Relaxed structures from a DFT study of interstitial H in amorphous Ga2O3

They can include metastable forms and reference structures, such as a clean host or a free molecule. Learned potentials proposed many of the starting structures, and made any amorphous part.

A periodic cell (Ga72HO108, charge +1), relaxed in r2SCAN:
181
Lattice="12.9577 0 0 0 12.9577 0 0 0 12.9577" pbc="T T T"
O 3.493 0.435 0.022
Ga 9.111 2.09 0.108
O 8.055 7.189 0.244
O 11.695 12.418 0.238
O 1.518 5.28 0.338
O 10.414 9.001 0.317
Ga 8.056 11.914 0.369
O 4.935 10.899 0.604
Ga 3.929 2.063 0.695
O 2.339 2.943 0.741
O 8.018 3.474 0.722
H 4.367 5.593 0.656
O 0.164 7.734 0.678
O 2.873 8.196 0.661
Ga 0.506 12.009 0.685
O 10.548 3.11 0.752
Ga 9.582 4.76 0.926
O 11.366 5.627 0.914
O 5.806 8.261 0.927
O 9.148 0.53 0.958
Ga 6.24 3.71 0.951
O 6.039 5.406 1.618
Ga 1.379 8.769 1.575
O 1.05 10.496 1.624
O 9.206 11.11 1.693
O 6.878 12.317 1.841
Ga 4.295 8.335 1.894
Ga 10.587 12.517 1.894
O 5.277 2.41 1.992
Ga 1.604 4.262 1.982
Ga 12.352 6.652 2.047
Ga 8.035 7.176 2.089
Ga 10.37 9.625 2.143
O 0.773 12.838 2.294
Ga 11.407 3.004 2.356
O 8.981 5.609 2.404
Ga 5.434 11.238 2.389
O 0.299 3.011 2.485
O 11.611 10.99 2.552
O 11.354 1.185 2.769
O 8.995 8.567 2.824
O 0.835 5.868 2.877
O 11.697 8.141 2.929
O 4.077 6.879 2.99
O 4.384 9.79 3.02
O 4.561 12.775 3.013
O 2.969 4.43 3.217
Ga 5.777 1.21 3.267
Ga 0.544 1.369 3.295
Ga 5.655 5.967 3.344
O 1.9 8.393 3.349
Ga 0.385 11.216 3.317
Ga 8.095 12.167 3.259
O 10.886 4.042 3.682
O 7.06 7.094 3.651
Ga 2.374 6.476 3.758
O 9.795 12.407 3.844
O 7.481 0.982 3.889
O 2.287 1.504 4.031
O 6.901 10.998 4.046
Ga 9.409 4.923 4.15
O 2.151 11.367 4.106
Ga 2.927 9.7 4.182
Ga 3.199 12.861 4.257
Ga 3.34 3.042 4.364
Ga 10.896 0.684 4.559
O 7.965 3.837 4.556
Ga 8.779 8.016 4.617
O 4.873 1.992 4.745
Ga 11.839 8.658 4.672
O 12.734 0.482 4.827
O 5.294 4.942 4.816
O 12.945 10.137 4.832
O 9.706 6.473 5.111
O 10.157 9.323 5.086
Ga 8.259 2.079 5.168
O 2.657 6.65 5.553
O 9.951 1.693 5.735
Ga 7.274 10.718 5.797
O 4.157 12.607 5.821
O 2.882 3.837 5.929
Ga 6.593 4.12 5.876
O 7.692 8.734 5.873
O 3.569 9.552 5.875
Ga 3.995 5.473 6.13
O 11.983 7.66 6.181
Ga 5.519 1.026 6.346
O 12.787 2.842 6.311
O 6.917 2.348 6.431
Ga 0.416 1.033 6.545
O 10.234 4.339 6.567
Ga 11.022 6.042 6.589
Ga 0.461 10.504 6.606
O 6.728 12.594 6.635
Ga 4.42 11.003 6.666
O 8.818 11.196 6.743
O 4.837 7.128 6.816
Ga 10.152 9.926 6.809
Ga 6.281 8.227 6.904
O 5.945 10.085 6.943
O 1.193 12.14 6.897
Ga 3.154 8.102 7.09
O 1.349 8.953 7.064
Ga 11.026 2.664 7.196
O 7.359 5.128 7.201
O 12.822 5.588 7.15
O 11.685 10.854 7.342
O 2.059 1.524 7.374
O 4.871 4.282 7.359
Ga 0.456 7.324 7.437
Ga 3.349 2.969 7.531
O 11.831 0.838 7.589
Ga 0.534 3.971 7.622
O 4.585 1.548 7.902
Ga 7.949 12.347 8.001
Ga 9.043 4.709 8.07
Ga 2.456 12.83 8.097
O 2.208 6.867 8.217
O 9.823 8.925 8.295
O 3.788 11.561 8.295
O 9.542 2.855 8.447
O 10.216 6.207 8.36
Ga 11.285 12.315 8.448
O 2.181 4.101 8.502
Ga 6.161 4.699 8.682
O 6.916 7.994 8.661
O 12.257 3.263 8.835
O 4.139 8.743 8.808
O 9.549 12.947 8.871
O 12.562 7.941 9.017
Ga 8.259 9.153 9.248
O 7.629 10.892 9.322
O 7.101 0.566 9.412
Ga 2.756 5.643 9.506
Ga 10.721 7.604 9.478
Ga 5.447 1.452 9.573
O 7.867 4.846 9.557
Ga 5.367 7.654 9.648
O 4.809 5.861 9.653
Ga 3.686 10.307 9.653
O 1.653 12.72 9.728
Ga 9.443 1.671 9.793
O 1.868 9.98 9.809
O 5.601 3.283 9.873
O 11.905 11.778 10.14
Ga 0.96 8.389 10.189
Ga 12.549 2.549 10.46
O 4.245 0.526 10.616
O 9.21 8.363 10.635
Ga 0.703 11.238 10.571
Ga 7.604 12.162 10.653
O 11.081 1.418 10.821
O 2.037 7.023 10.86
O 2.984 4.48 11.004
O 4.744 10.677 11.088
O 1.275 2.089 11.208
Ga 4.852 4.37 11.246
O 11.524 7.033 11.232
Ga 2.399 0.592 11.267
O 8.572 2.421 11.285
Ga 8.124 4.296 11.253
O 5.853 8.03 11.365
O 0.038 9.507 11.427
O 12.725 4.09 11.549
Ga 10.961 12.614 11.528
O 9.191 12.154 11.62
O 6.549 5.087 11.904
O 9.65 5.016 12.006
Ga 11.505 5.361 12.008
Ga 1.63 3.749 12.102
O 1.367 12.105 12.079
O 6.651 12.649 12.125
Ga 4.814 12.287 12.181
Ga 11.915 8.432 12.4
Ga 8.786 8.708 12.383
Ga 5.744 9.621 12.441
O 7.579 10.11 12.474
O 5.031 3.122 12.607
Ga 2.491 6.666 12.602
O 4.291 6.029 12.743
Ga 6.213 6.741 12.762

A periodic cell (Ga72HO108, charge +1), relaxed in HSE06:
181
Lattice="12.9577 0 0 0 12.9577 0 0 0 12.9577" pbc="T T T"
O 3.503 0.441 0.003
Ga 9.108 2.091 0.116
O 8.047 7.207 0.248
O 11.689 12.411 0.245
O 1.54 5.279 0.342
O 10.411 8.998 0.318
Ga 8.058 11.909 0.365
H 4.432 5.613 0.647
O 4.935 10.903 0.589
Ga 3.934 2.065 0.681
O 2.348 2.945 0.737
O 8.011 3.477 0.705
O 0.151 7.736 0.693
O 2.87 8.179 0.661
Ga 0.495 12.002 0.693
O 10.536 3.108 0.772
Ga 9.586 4.756 0.931
O 11.367 5.628 0.918
O 5.786 8.259 0.896
O 9.148 0.527 0.954
Ga 6.238 3.705 0.956
O 6.009 5.388 1.622
Ga 1.383 8.759 1.569
O 1.033 10.482 1.619
O 9.208 11.11 1.69
O 6.88 12.302 1.832
Ga 4.296 8.324 1.886
Ga 10.583 12.515 1.897
O 5.284 2.389 1.973
Ga 1.614 4.257 1.982
Ga 12.353 6.645 2.058
Ga 8.04 7.181 2.089
Ga 10.366 9.624 2.139
O 0.755 12.819 2.306
Ga 11.421 3.007 2.36
O 8.967 5.606 2.395
Ga 5.43 11.238 2.37
O 0.31 3 2.482
O 11.604 10.982 2.558
O 11.356 1.191 2.77
O 9.005 8.561 2.834
O 0.844 5.865 2.873
O 11.694 8.127 2.942
O 4.076 6.877 2.99
O 4.391 9.784 3.003
O 4.564 12.764 3.011
O 2.967 4.416 3.225
Ga 8.093 12.173 3.249
Ga 5.77 1.203 3.261
Ga 0.547 1.359 3.295
Ga 5.653 5.967 3.34
O 1.911 8.392 3.339
Ga 0.384 11.192 3.312
O 7.05 7.1 3.63
O 10.902 4.085 3.652
Ga 2.378 6.472 3.757
O 9.792 12.424 3.828
O 7.478 0.99 3.869
O 2.288 1.488 4.024
O 6.908 11.015 4.048
Ga 9.418 4.934 4.139
O 2.155 11.356 4.094
Ga 2.94 9.696 4.168
Ga 3.203 12.851 4.253
Ga 3.331 3.027 4.366
Ga 10.896 0.692 4.553
O 7.987 3.843 4.558
Ga 8.778 8.02 4.627
O 4.863 1.976 4.732
Ga 11.836 8.65 4.678
O 12.728 0.517 4.837
O 5.315 4.953 4.824
O 12.939 10.133 4.836
O 9.693 6.473 5.117
O 10.162 9.308 5.112
Ga 8.255 2.08 5.15
O 2.669 6.638 5.548
O 9.948 1.707 5.715
Ga 7.266 10.738 5.795
O 4.16 12.598 5.814
O 2.901 3.827 5.928
Ga 6.614 4.129 5.87
O 7.671 8.749 5.854
O 3.554 9.549 5.87
Ga 4.009 5.469 6.128
O 12.004 7.626 6.163
Ga 5.517 1.026 6.339
O 12.785 2.853 6.344
O 6.91 2.352 6.399
Ga 0.407 1.045 6.557
O 10.241 4.345 6.582
Ga 11.024 6.04 6.603
Ga 0.449 10.501 6.608
O 6.74 12.609 6.631
Ga 4.395 10.999 6.664
O 4.838 7.141 6.808
Ga 10.143 9.936 6.82
O 8.809 11.198 6.75
Ga 6.27 8.251 6.896
O 5.931 10.103 6.926
O 1.172 12.139 6.901
Ga 3.148 8.094 7.079
O 1.339 8.955 7.072
Ga 11.023 2.666 7.194
O 7.363 5.108 7.216
O 12.812 5.589 7.199
O 2.055 1.515 7.384
O 4.865 4.295 7.369
O 11.675 10.859 7.351
Ga 3.347 2.971 7.53
Ga 0.453 7.324 7.453
O 11.817 0.837 7.587
Ga 0.524 3.975 7.661
O 4.593 1.563 7.889
Ga 7.944 12.353 8.007
Ga 9.047 4.707 8.079
Ga 2.425 12.819 8.106
O 2.21 6.867 8.214
O 9.821 8.926 8.298
O 3.756 11.551 8.288
O 10.208 6.215 8.364
O 9.557 2.856 8.451
O 2.186 4.103 8.504
Ga 11.281 12.32 8.457
O 6.911 8.016 8.647
Ga 6.161 4.689 8.686
O 4.135 8.746 8.803
O 12.264 3.248 8.864
O 9.545 12.956 8.883
O 12.56 7.942 9.03
Ga 8.259 9.157 9.248
O 7.643 10.897 9.326
O 7.082 0.557 9.408
Ga 2.767 5.647 9.501
Ga 10.718 7.606 9.481
Ga 5.438 1.452 9.565
O 7.869 4.824 9.562
O 4.814 5.869 9.649
Ga 5.369 7.66 9.632
Ga 3.678 10.302 9.65
O 1.645 12.711 9.743
Ga 9.476 1.681 9.801
O 1.867 9.976 9.839
O 5.591 3.282 9.874
O 11.904 11.781 10.146
Ga 0.955 8.388 10.204
Ga 12.558 2.549 10.487
O 4.237 0.526 10.606
O 9.211 8.371 10.633
Ga 0.699 11.234 10.589
Ga 7.612 12.174 10.648
O 11.095 1.411 10.834
O 2.037 7.024 10.861
O 2.989 4.496 11.008
O 4.735 10.676 11.081
O 1.287 2.095 11.213
Ga 4.857 4.375 11.248
O 11.519 7.029 11.238
Ga 2.397 0.591 11.271
O 8.595 2.421 11.287
Ga 8.129 4.292 11.261
O 5.87 8.045 11.34
O 0.027 9.501 11.434
Ga 10.96 12.608 11.535
O 12.726 4.087 11.573
O 9.191 12.157 11.621
O 6.555 5.096 11.896
O 9.654 5.011 12.016
Ga 11.506 5.361 12.017
Ga 1.64 3.755 12.106
O 1.352 12.115 12.09
O 6.651 12.639 12.116
Ga 4.817 12.286 12.165
Ga 11.911 8.422 12.408
Ga 8.788 8.714 12.38
Ga 5.746 9.628 12.428
O 7.58 10.11 12.477
O 5.034 3.134 12.607
Ga 2.514 6.651 12.593
O 4.313 6.032 12.732
Ga 6.223 6.759 12.725

A periodic cell (Ga72HO108, net moment 1 μB), relaxed in r2SCAN:
181
Lattice="12.9577 0 0 0 12.9577 0 0 0 12.9577" pbc="T T T"
O 3.498 0.471 0.013
Ga 9.071 2.071 0.076
H 0.092 1.567 0.205
O 11.705 12.305 0.196
O 1.567 5.33 0.304
O 8.057 7.146 0.295
O 10.397 9.002 0.325
Ga 8.078 11.891 0.369
O 10.552 3.105 0.611
O 2.923 8.162 0.648
O 4.951 10.939 0.595
Ga 0.541 12.029 0.646
Ga 3.933 2.105 0.693
O 2.318 2.956 0.731
O 0.134 7.766 0.664
O 8.026 3.409 0.837
O 9.194 0.497 0.871
Ga 6.24 3.81 0.877
Ga 9.531 4.699 0.922
O 5.798 8.299 0.913
O 11.428 5.519 0.993
Ga 1.419 8.757 1.509
O 1.023 10.475 1.567
O 6.225 5.484 1.665
O 9.209 11.117 1.744
O 6.907 12.366 1.831
Ga 1.644 4.342 1.938
Ga 4.316 8.356 1.908
Ga 10.62 12.524 1.888
O 5.254 2.505 2.003
Ga 12.366 6.697 2.027
Ga 8.109 7.005 2.133
Ga 11.474 3.002 2.153
Ga 10.35 9.619 2.154
O 0.879 12.814 2.27
Ga 5.463 11.29 2.37
O 11.565 1.174 2.497
O 0.309 3.147 2.52
O 9.164 5.492 2.507
O 11.591 10.992 2.597
O 9.02 8.484 2.807
O 0.85 5.928 2.866
O 11.705 8.157 2.939
O 4.422 9.837 3.016
O 4.579 12.817 3.013
O 4.14 6.94 3.058
Ga 0.556 1.398 3.189
O 2.976 4.497 3.209
Ga 5.738 1.304 3.28
O 1.948 8.427 3.299
Ga 0.393 11.19 3.265
Ga 8.118 12.265 3.26
Ga 5.684 5.973 3.363
O 10.559 3.297 3.719
Ga 2.403 6.513 3.744
O 7.161 7.005 3.723
O 9.805 12.787 3.689
O 7.392 0.997 3.976
O 2.299 1.547 3.953
O 6.983 11.019 4.026
O 2.151 11.381 4.081
Ga 2.953 9.729 4.163
Ga 3.18 12.891 4.218
Ga 10.837 1.233 4.338
Ga 3.32 3.093 4.348
Ga 9.486 4.722 4.293
O 7.918 3.813 4.645
Ga 8.796 7.942 4.601
Ga 11.83 8.685 4.675
O 12.64 0.756 4.76
O 4.844 2.052 4.777
O 5.261 4.954 4.82
O 0.007 10.141 4.81
O 9.833 6.414 5.037
O 10.133 9.323 5.076
Ga 8.191 2.053 5.276
O 2.628 6.696 5.546
Ga 7.309 10.658 5.759
O 4.114 12.641 5.809
O 9.872 1.654 5.867
O 2.845 3.883 5.91
Ga 6.519 4.118 5.918
O 7.726 8.683 5.878
O 3.562 9.592 5.869
Ga 3.959 5.51 6.122
O 11.952 7.749 6.232
O 12.714 2.938 6.348
Ga 5.465 1.041 6.373
Ga 0.362 1.117 6.485
O 6.851 2.357 6.528
O 10.199 4.369 6.516
Ga 11.019 6.09 6.601
Ga 0.454 10.546 6.576
Ga 4.453 11.037 6.644
O 8.802 11.193 6.732
O 6.659 12.591 6.664
O 4.822 7.153 6.79
Ga 10.15 9.925 6.807
O 1.155 12.202 6.821
Ga 6.294 8.207 6.901
O 5.954 10.067 6.884
O 12.804 5.651 7.14
Ga 3.156 8.147 7.088
O 1.345 9.011 7.08
Ga 10.98 2.674 7.228
O 7.318 5.166 7.202
O 2.021 1.57 7.309
O 4.843 4.306 7.348
O 11.674 10.883 7.315
Ga 3.303 3.007 7.514
Ga 0.451 7.386 7.453
O 11.869 0.91 7.656
Ga 0.481 4.031 7.661
O 4.521 1.574 7.931
Ga 7.924 12.353 7.98
Ga 2.435 12.87 8.024
Ga 9.001 4.756 8.054
O 2.205 6.908 8.201
O 9.827 8.956 8.32
O 3.763 11.58 8.255
O 10.197 6.233 8.35
Ga 11.28 12.351 8.411
O 9.514 2.919 8.47
O 2.149 4.153 8.479
Ga 6.119 4.748 8.7
O 6.923 8.014 8.655
O 9.533 0.018 8.821
O 4.16 8.779 8.807
O 12.204 3.35 8.882
O 12.56 7.948 9.053
Ga 8.254 9.172 9.272
O 7.606 10.913 9.313
O 7.105 0.621 9.414
Ga 2.749 5.686 9.505
Ga 10.714 7.617 9.502
Ga 5.441 1.532 9.587
O 7.85 4.933 9.551
O 4.808 5.918 9.616
Ga 3.687 10.347 9.637
Ga 5.384 7.7 9.681
O 1.672 12.741 9.679
Ga 9.402 1.677 9.775
O 1.875 9.992 9.81
O 5.578 3.358 9.9
O 11.91 11.8 10.1
Ga 0.975 8.399 10.22
Ga 12.519 2.563 10.471
Ga 0.708 11.267 10.53
O 4.262 0.545 10.609
Ga 7.595 12.193 10.638
O 9.207 8.37 10.655
O 11.052 1.418 10.804
O 2.054 7.033 10.854
O 2.951 4.466 10.954
O 4.741 10.699 11.083
Ga 2.417 0.615 11.229
O 1.275 2.105 11.166
Ga 8.153 4.334 11.213
O 8.551 2.458 11.266
Ga 4.823 4.491 11.329
O 11.512 7.035 11.266
O 5.994 8.078 11.352
O 0.032 9.537 11.418
Ga 10.958 12.603 11.507
O 12.717 4.086 11.585
O 9.195 12.127 11.57
O 6.642 5.019 12.01
O 9.651 5.056 12.028
O 1.401 12.118 12.036
Ga 1.628 3.775 12.084
Ga 11.516 5.369 12.063
O 6.665 12.656 12.124
Ga 4.822 12.318 12.178
Ga 11.899 8.477 12.391
Ga 8.756 8.664 12.42
Ga 5.76 9.637 12.442
O 4.423 6.018 12.497
O 7.6 10.114 12.514
O 5.036 3.117 12.58
Ga 2.705 6.603 12.554
Ga 6.155 6.721 12.82

A periodic cell (Ga72HO108, net moment 1 μB), relaxed in HSE06:
181
Lattice="12.9577 0 0 0 12.9577 0 0 0 12.9577" pbc="T T T"
Ga 9.091 2.097 0.139
O 11.684 12.361 0.227
H 12.889 1.693 0.262
O 1.574 5.312 0.312
O 8.023 7.209 0.251
O 10.389 9.006 0.312
Ga 8.066 11.909 0.358
O 2.904 8.146 0.644
O 4.932 10.935 0.568
Ga 3.946 2.112 0.669
O 2.331 2.95 0.716
O 10.551 3.104 0.75
O 0.117 7.777 0.698
Ga 0.505 12.009 0.677
O 8.028 3.451 0.819
O 9.166 0.517 0.942
Ga 6.241 3.826 0.864
Ga 9.574 4.738 0.937
O 11.399 5.593 0.944
O 5.782 8.3 0.897
Ga 1.415 8.755 1.514
O 6.168 5.492 1.637
O 1.055 10.483 1.592
O 9.209 11.117 1.699
O 6.89 12.316 1.821
Ga 1.631 4.293 1.944
Ga 4.3 8.33 1.89
Ga 10.592 12.507 1.895
O 5.279 2.478 1.965
Ga 12.358 6.675 2.048
Ga 8.031 7.146 2.084
Ga 10.351 9.618 2.137
Ga 11.434 3.017 2.335
Ga 5.424 11.272 2.343
O 0.763 12.819 2.297
O 9.054 5.635 2.412
O 0.319 3.044 2.497
O 11.608 10.971 2.553
O 11.391 1.189 2.733
O 8.985 8.561 2.818
O 0.848 5.89 2.858
O 4.11 6.918 3.038
O 11.669 8.125 2.955
O 4.397 9.816 2.987
O 4.579 12.808 2.991
Ga 5.773 1.273 3.229
O 2.965 4.451 3.209
Ga 8.093 12.203 3.246
Ga 0.551 1.375 3.27
Ga 5.675 5.984 3.339
O 1.93 8.409 3.302
Ga 0.395 11.181 3.285
O 10.82 3.924 3.714
Ga 2.391 6.482 3.738
O 7.097 7.09 3.676
O 9.798 12.471 3.811
O 7.474 1.023 3.856
O 2.297 1.51 3.991
Ga 2.945 9.712 4.147
O 6.92 11.04 4.05
O 2.163 11.375 4.077
Ga 9.422 4.934 4.152
Ga 3.212 12.874 4.227
Ga 3.338 3.054 4.337
Ga 10.896 0.756 4.525
O 7.966 3.879 4.577
Ga 8.754 8.016 4.608
O 4.864 2.001 4.723
Ga 11.818 8.671 4.679
O 12.726 0.567 4.828
O 5.304 4.962 4.808
O 12.947 10.14 4.821
Ga 8.252 2.114 5.141
O 9.717 6.486 5.113
O 10.142 9.33 5.097
O 2.65 6.653 5.536
O 9.934 1.713 5.729
Ga 7.272 10.746 5.792
O 4.154 12.622 5.799
O 2.898 3.842 5.901
Ga 6.585 4.143 5.887
O 7.683 8.761 5.868
O 3.544 9.571 5.855
Ga 3.998 5.49 6.107
O 11.977 7.686 6.194
Ga 5.513 1.048 6.335
O 12.773 2.883 6.342
O 6.909 2.364 6.4
Ga 0.402 1.077 6.547
O 10.233 4.369 6.595
Ga 11.009 6.076 6.609
Ga 0.444 10.524 6.593
Ga 4.394 11.019 6.644
O 6.724 12.623 6.638
O 8.805 11.22 6.749
O 4.83 7.167 6.768
Ga 10.133 9.947 6.81
Ga 6.268 8.265 6.896
O 5.924 10.117 6.908
O 1.162 12.163 6.888
Ga 3.148 8.113 7.068
O 1.337 8.986 7.071
Ga 11.014 2.689 7.201
O 7.35 5.13 7.221
O 12.8 5.628 7.179
O 4.872 4.31 7.337
O 11.667 10.883 7.328
O 2.055 1.534 7.367
Ga 3.342 2.995 7.51
Ga 0.445 7.362 7.458
O 11.824 0.867 7.595
Ga 0.511 4.013 7.646
O 4.592 1.595 7.888
Ga 7.937 12.379 8.001
Ga 9.034 4.733 8.079
Ga 2.423 12.837 8.089
O 2.204 6.894 8.194
O 9.82 8.96 8.305
O 3.746 11.562 8.267
O 10.198 6.245 8.368
Ga 11.278 12.339 8.442
O 9.547 2.878 8.465
O 2.181 4.144 8.455
O 6.912 8.042 8.641
Ga 6.139 4.726 8.695
O 4.147 8.762 8.799
O 9.543 0.018 8.867
O 12.255 3.288 8.858
O 12.559 7.962 9.045
Ga 8.252 9.182 9.253
O 7.632 10.927 9.322
O 7.088 0.607 9.409
Ga 2.756 5.678 9.491
Ga 10.713 7.631 9.491
Ga 5.438 1.524 9.576
O 7.869 4.869 9.562
O 4.82 5.911 9.598
Ga 3.68 10.319 9.639
Ga 5.382 7.692 9.664
O 1.655 12.722 9.73
Ga 9.46 1.69 9.806
O 1.871 9.984 9.844
O 5.566 3.35 9.891
O 11.909 11.794 10.127
Ga 0.962 8.392 10.226
Ga 12.552 2.567 10.473
O 4.244 0.547 10.585
O 9.214 8.398 10.635
Ga 0.704 11.25 10.575
Ga 7.604 12.208 10.641
O 11.097 1.417 10.814
O 2.035 7.023 10.849
O 2.948 4.474 10.943
O 4.737 10.698 11.067
O 1.291 2.113 11.17
Ga 8.16 4.311 11.239
O 11.511 7.043 11.249
Ga 2.407 0.617 11.257
O 8.599 2.44 11.302
Ga 4.822 4.496 11.31
O 5.971 8.088 11.334
O 0.024 9.524 11.434
Ga 10.962 12.616 11.522
O 12.723 4.098 11.566
O 9.191 12.181 11.6
O 6.64 5.03 11.989
O 9.671 5.018 12.029
Ga 11.519 5.377 12.039
Ga 1.636 3.78 12.082
O 1.361 12.135 12.074
Ga 4.819 12.314 12.15
O 6.654 12.664 12.114
Ga 11.894 8.454 12.403
Ga 8.754 8.701 12.385
Ga 5.755 9.642 12.424
O 4.415 6.032 12.455
Ga 2.693 6.589 12.544
O 7.589 10.138 12.484
O 5.037 3.138 12.57
Ga 6.142 6.729 12.784
O 3.511 0.478 12.947

A periodic cell (Ga72HO108, charge -1), relaxed in r2SCAN:
181
Lattice="12.9577 0 0 0 12.9577 0 0 0 12.9577" pbc="T T T"
O 3.512 0.43 0.002
Ga 9.058 2.026 0.061
O 1.589 5.242 0.241
O 11.737 12.291 0.183
O 8.027 7.152 0.295
O 10.4 9.003 0.315
Ga 8.091 11.845 0.372
O 10.547 3.022 0.582
O 4.959 10.92 0.584
Ga 3.943 2.067 0.683
O 2.324 2.89 0.724
O 2.785 8.092 0.749
Ga 0.544 11.874 0.665
O 8.018 3.373 0.805
O 0.006 7.559 0.76
O 9.2 0.452 0.85
Ga 6.236 3.782 0.868
Ga 9.553 4.642 0.9
O 5.715 8.275 0.889
O 11.418 5.386 0.978
O 6.188 5.457 1.644
O 1.013 10.341 1.623
Ga 1.218 8.552 1.68
O 9.223 11.09 1.765
O 6.919 12.335 1.828
Ga 1.708 4.342 1.915
Ga 4.238 8.354 1.898
Ga 10.651 12.537 1.87
O 5.284 2.447 1.977
Ga 11.524 3.026 2.105
Ga 8.146 6.996 2.12
Ga 10.418 9.608 2.151
O 0.932 12.758 2.234
Ga 12.194 6.469 2.336
O 11.634 1.177 2.437
Ga 5.471 11.261 2.358
O 0.353 3.152 2.507
O 9.114 5.44 2.473
O 11.614 11.036 2.585
O 1.054 6 2.718
O 9.108 8.43 2.807
O 11.84 8.303 2.91
O 4.42 9.827 3.014
O 4.592 12.784 3.002
Ga 0.582 1.365 3.125
O 4.165 6.959 3.096
O 3.071 4.433 3.169
Ga 8.159 12.232 3.243
Ga 5.771 1.256 3.259
Ga 5.698 5.974 3.345
Ga 0.411 11.173 3.278
O 1.942 8.409 3.424
H 11.576 5.691 3.585
O 9.832 12.828 3.649
O 10.546 3.218 3.667
O 7.157 7.036 3.678
Ga 2.453 6.513 3.778
O 2.314 1.509 3.933
O 7.423 0.971 3.959
O 7.014 11.003 4.027
O 2.161 11.37 4.116
Ga 9.57 4.733 4.242
Ga 2.971 9.727 4.182
Ga 3.204 12.87 4.218
Ga 10.871 1.273 4.291
Ga 3.35 3.044 4.316
O 7.993 3.805 4.626
Ga 8.773 7.945 4.604
O 12.666 0.753 4.725
Ga 11.824 8.71 4.677
O 4.869 2.003 4.751
O 5.321 4.953 4.821
O 12.932 10.183 4.839
O 9.714 6.403 5.12
O 10.117 9.319 5.088
Ga 8.234 2.038 5.242
O 2.655 6.636 5.589
Ga 7.309 10.676 5.772
O 4.145 12.614 5.805
O 9.907 1.632 5.854
O 2.888 3.833 5.881
Ga 6.603 4.119 5.878
O 7.696 8.697 5.866
O 3.587 9.557 5.884
Ga 4.006 5.462 6.123
O 11.939 7.748 6.226
O 12.73 2.917 6.33
Ga 5.495 1.032 6.354
Ga 0.374 1.097 6.46
O 6.882 2.352 6.489
O 10.235 4.346 6.517
Ga 11.005 6.089 6.588
Ga 0.456 10.531 6.592
O 6.703 12.593 6.645
Ga 4.44 11.017 6.66
O 8.816 11.177 6.747
O 4.84 7.129 6.803
Ga 10.154 9.901 6.824
O 1.158 12.186 6.831
Ga 6.283 8.221 6.908
O 5.961 10.085 6.916
O 12.798 5.646 7.132
Ga 3.156 8.097 7.086
O 1.347 8.986 7.06
Ga 10.993 2.649 7.212
O 7.338 5.144 7.205
O 2.025 1.545 7.326
O 11.68 10.852 7.344
O 4.848 4.278 7.36
Ga 3.313 2.981 7.5
Ga 0.436 7.379 7.458
O 11.889 0.881 7.646
Ga 0.477 4.023 7.642
O 4.546 1.554 7.912
Ga 7.94 12.34 7.985
Ga 9.02 4.731 8.051
Ga 2.415 12.847 8.053
O 2.186 6.906 8.233
O 9.823 8.924 8.326
O 3.741 11.553 8.266
O 2.15 4.147 8.436
O 10.203 6.209 8.354
Ga 11.298 12.332 8.419
O 9.526 2.893 8.459
Ga 6.131 4.712 8.693
O 6.925 7.997 8.653
O 4.164 8.751 8.806
O 9.549 12.956 8.828
O 12.216 3.313 8.864
O 12.548 7.935 9.058
Ga 8.254 9.148 9.277
O 7.617 10.891 9.316
O 7.103 0.586 9.405
O 7.858 4.898 9.546
Ga 2.746 5.653 9.506
Ga 10.71 7.582 9.522
Ga 5.441 1.504 9.58
O 4.813 5.887 9.611
Ga 3.668 10.307 9.64
Ga 5.387 7.667 9.678
O 1.662 12.685 9.707
Ga 9.425 1.661 9.771
O 1.859 9.936 9.818
O 5.602 3.324 9.9
O 11.917 11.751 10.106
Ga 0.959 8.342 10.245
Ga 12.532 2.523 10.454
O 4.259 0.513 10.595
Ga 0.701 11.199 10.562
Ga 7.61 12.174 10.637
O 9.2 8.339 10.659
O 11.065 1.377 10.789
O 2.965 4.378 10.899
O 2.047 6.984 10.867
O 4.734 10.666 11.077
O 1.258 2.032 11.188
O 8.546 2.417 11.249
Ga 8.142 4.303 11.213
Ga 2.409 0.557 11.256
Ga 4.816 4.47 11.317
O 11.505 6.981 11.263
O 6.004 8.053 11.342
O 0.035 9.457 11.473
Ga 10.969 12.566 11.507
O 12.727 4.039 11.554
O 9.209 12.076 11.566
O 6.628 5.004 11.999
O 9.645 5.017 12.008
Ga 1.647 3.709 12.062
Ga 11.533 5.315 12.069
O 1.416 12.034 12.062
O 6.675 12.633 12.119
Ga 4.834 12.288 12.161
Ga 8.765 8.651 12.422
Ga 5.752 9.606 12.434
O 4.393 6.009 12.468
Ga 11.915 8.365 12.459
O 7.593 10.088 12.525
O 5.031 3.096 12.57
Ga 2.67 6.59 12.589
Ga 6.128 6.696 12.826
